Relaxed surfaces of AlGe2Ti3Ru6 (Immm)

Miller indices refer to the conventional cell with roughly a = 4.3 Å, b = 12.8 Å, c = 6.0 Å. A slab's termination, or an adsorbate's site, needn't be the most stable one. Unless it was free, the lattice is the bulk crystal's, which may come from another functional.

A (010) slab (2 Al, 4 Ge, 12 Ru and 6 Ti atoms), relaxed in r2SCAN:
24
Lattice="4.2747 0 0 0 6.0439 0 0 0 25.3876" pbc="T T F"
Ge 2.137 3.022 7.301
Ti 2.137 0 7.415
Ru 0 1.575 7.429
Ru 0 4.469 7.429
Al 0 0 9.483
Ru 2.137 1.498 9.476
Ti 0 3.022 9.487
Ru 2.137 4.546 9.476
Ti 2.137 0 11.615
Ru 0 1.512 11.627
Ge 2.137 3.022 11.636
Ru 0 4.532 11.627
Ge 0 0 13.751
Ru 2.137 1.51 13.76
Ti 0 3.022 13.773
Ru 2.137 4.534 13.76
Ti 2.137 0 15.9
Ru 0 1.524 15.911
Al 2.137 3.022 15.905
Ru 0 4.52 15.911
Ru 2.137 1.447 17.958
Ti 0 3.022 17.972
Ru 2.137 4.596 17.958
Ge 0 0 18.086

A (100) slab (5 Al, 10 Ge, 30 Ru and 15 Ti atoms), relaxed in r2SCAN:
60
Lattice="6.0439 0 0 0 12.8209 0 0 0 23.2495" pbc="T T F"
Ge 3.022 2.135 7.277
Al 3.022 6.41 7.327
Ge 3.022 10.686 7.277
Ru 1.578 0 7.44
Ru 4.466 0 7.44
Ti 0 2.119 7.403
Ru 1.566 4.265 7.443
Ru 4.478 4.265 7.443
Ti 0 6.41 7.428
Ru 1.566 8.556 7.443
Ru 4.478 8.556 7.443
Ti 0 10.702 7.403
Al 0 0 9.487
Ti 3.022 0 9.489
Ru 1.495 2.134 9.475
Ru 4.548 2.134 9.475
Ge 0 4.278 9.484
Ti 3.022 4.27 9.481
Ru 1.504 6.41 9.486
Ru 4.54 6.41 9.486
Ge 0 8.543 9.484
Ti 3.022 8.551 9.481
Ru 1.495 10.687 9.475
Ru 4.548 10.687 9.475
Ru 1.513 0 11.625
Ru 4.531 0 11.625
Ti 0 2.125 11.625
Ge 3.022 2.135 11.625
Ru 1.51 4.267 11.625
Ru 4.534 4.267 11.625
Ti 0 6.41 11.625
Al 3.022 6.41 11.625
Ru 1.51 8.554 11.625
Ru 4.534 8.554 11.625
Ti 0 10.696 11.625
Ge 3.022 10.686 11.625
Al 0 0 13.762
Ti 3.022 0 13.76
Ru 1.495 2.134 13.774
Ru 4.548 2.134 13.774
Ge 0 4.278 13.765
Ti 3.022 4.27 13.768
Ru 1.504 6.41 13.763
Ru 4.54 6.41 13.763
Ge 0 8.543 13.765
Ti 3.022 8.551 13.768
Ru 1.495 10.687 13.774
Ru 4.548 10.687 13.774
Ru 1.578 0 15.81
Ru 4.466 0 15.81
Ti 0 2.119 15.846
Ru 1.566 4.265 15.806
Ru 4.478 4.265 15.806
Ti 0 6.41 15.822
Ru 1.566 8.556 15.806
Ru 4.478 8.556 15.806
Ti 0 10.702 15.846
Al 3.022 6.41 15.922
Ge 3.022 2.135 15.973
Ge 3.022 10.686 15.973

A (132) slab (5 Al, 10 Ge, 30 Ru and 15 Ti atoms), relaxed in r2SCAN:
60
Lattice="7.4023 0 0 -0.0012 10.4701 0 0 0 23.2559" pbc="T T F"
Al 0.001 0.001 7.313
Ge 2.463 3.49 7.286
Ge 4.936 6.98 7.287
Ru 2.429 0.909 7.448
Ti 4.936 1.765 7.419
Ru 0.048 2.6 7.429
Ru 4.871 4.406 7.445
Ti 7.386 5.225 7.418
Ru 7.361 7.874 7.444
Ti 2.476 8.718 7.415
Ru 4.972 9.554 7.446
Ru 2.517 6.071 7.462
Ge 3.705 0.001 9.484
Ru 6.161 0.886 9.478
Ti 1.225 1.752 9.476
Ru 3.708 2.614 9.488
Al 6.164 3.493 9.495
Ru 1.218 4.368 9.487
Ti 3.705 5.229 9.503
Ru 6.176 6.1 9.486
Ge 1.232 6.979 9.488
Ru 3.693 7.855 9.487
Ti 6.169 8.725 9.479
Ru 1.244 9.592 9.478
Ge 7.401 0.002 11.62
Ru 2.464 0.874 11.622
Ti 4.934 1.746 11.628
Ru 0.003 2.618 11.634
Ge 2.467 3.49 11.636
Ru 4.932 4.361 11.638
Ti 7.392 5.235 11.63
Ru 2.463 6.107 11.632
Al 4.934 6.981 11.628
Ru 0.002 7.855 11.624
Ti 2.475 8.727 11.626
Ru 4.935 9.601 11.618
Al 3.704 -0.001 13.76
Ru 6.161 0.878 13.768
Ti 1.241 1.74 13.78
Ru 3.708 2.606 13.778
Ge 6.164 3.491 13.772
Ru 1.221 4.37 13.778
Ti 3.698 5.237 13.777
Ru 6.175 6.107 13.769
Ge 1.233 6.983 13.768
Ru 3.691 7.861 13.77
Ti 6.162 8.733 13.752
Ru 1.247 9.594 13.769
Ru 2.419 0.891 15.827
Ti 4.933 1.727 15.837
Ru 0.037 2.583 15.808
Ru 4.896 4.408 15.81
Ti 7.391 5.244 15.841
Ru 2.506 6.088 15.812
Ru 7.351 7.891 15.794
Ti 2.481 8.737 15.838
Ru 4.996 9.556 15.811
Al 2.465 3.491 15.943
Ge 0.003 0.002 15.97
Ge 4.932 6.982 15.969

A (011) slab (4 Al, 8 Ge, 24 Ru and 12 Ti atoms), relaxed in r2SCAN:
48
Lattice="7.4023 0 0 -2.4686 8.1853 0 0 0 25.6338" pbc="T T F"
Ti 3.655 7.792 7.635
Ru 1.254 0.393 7.957
Ru 0.031 4.452 7.998
Ge 3.663 1.144 8.288
Ge 2.419 5.163 8.301
Ru 6.094 1.812 8.761
Ru 4.856 5.946 8.768
Ti 1.232 2.613 9.13
Ti -0.021 6.68 9.09
Ru 3.73 3.366 9.556
Ru 2.448 7.43 9.643
Al 0.022 0.011 10.119
Al -1.221 4.088 10.114
Ru 2.49 0.733 10.556
Ru 1.24 4.855 10.567
Ti 4.936 1.496 10.995
Ti 3.7 5.571 10.992
Ru 0.028 2.238 11.442
Ru -1.212 6.335 11.428
Ge 2.48 2.982 11.867
Ge 1.219 7.063 11.959
Ru 4.937 3.713 12.351
Ru 3.692 7.819 12.353
Ti 1.235 0.38 12.824
Ti -0.002 4.457 12.809
Ru 3.698 1.124 13.283
Ru 2.475 5.203 13.281
Ge 4.947 5.959 13.675
Ge 6.155 1.855 13.767
Ru 1.205 2.599 14.191
Ru -0.023 6.687 14.206
Ti 3.7 3.341 14.638
Ti 2.467 7.451 14.642
Ru 6.146 4.104 15.077
Ru 4.927 8.167 15.067
Al 2.455 0.749 15.52
Al 1.211 4.826 15.514
Ru 3.719 5.592 15.991
Ru 4.906 1.471 16.078
Ti 0.001 2.224 16.504
Ti -1.214 6.342 16.543
Ru 2.541 3.025 16.873
Ru 1.311 7.076 16.866
Ge 4.972 3.692 17.346
Ge 3.748 7.859 17.332
Ru 1.202 0.385 17.636
Ru -0.021 4.444 17.677
Ti 2.512 5.23 17.999
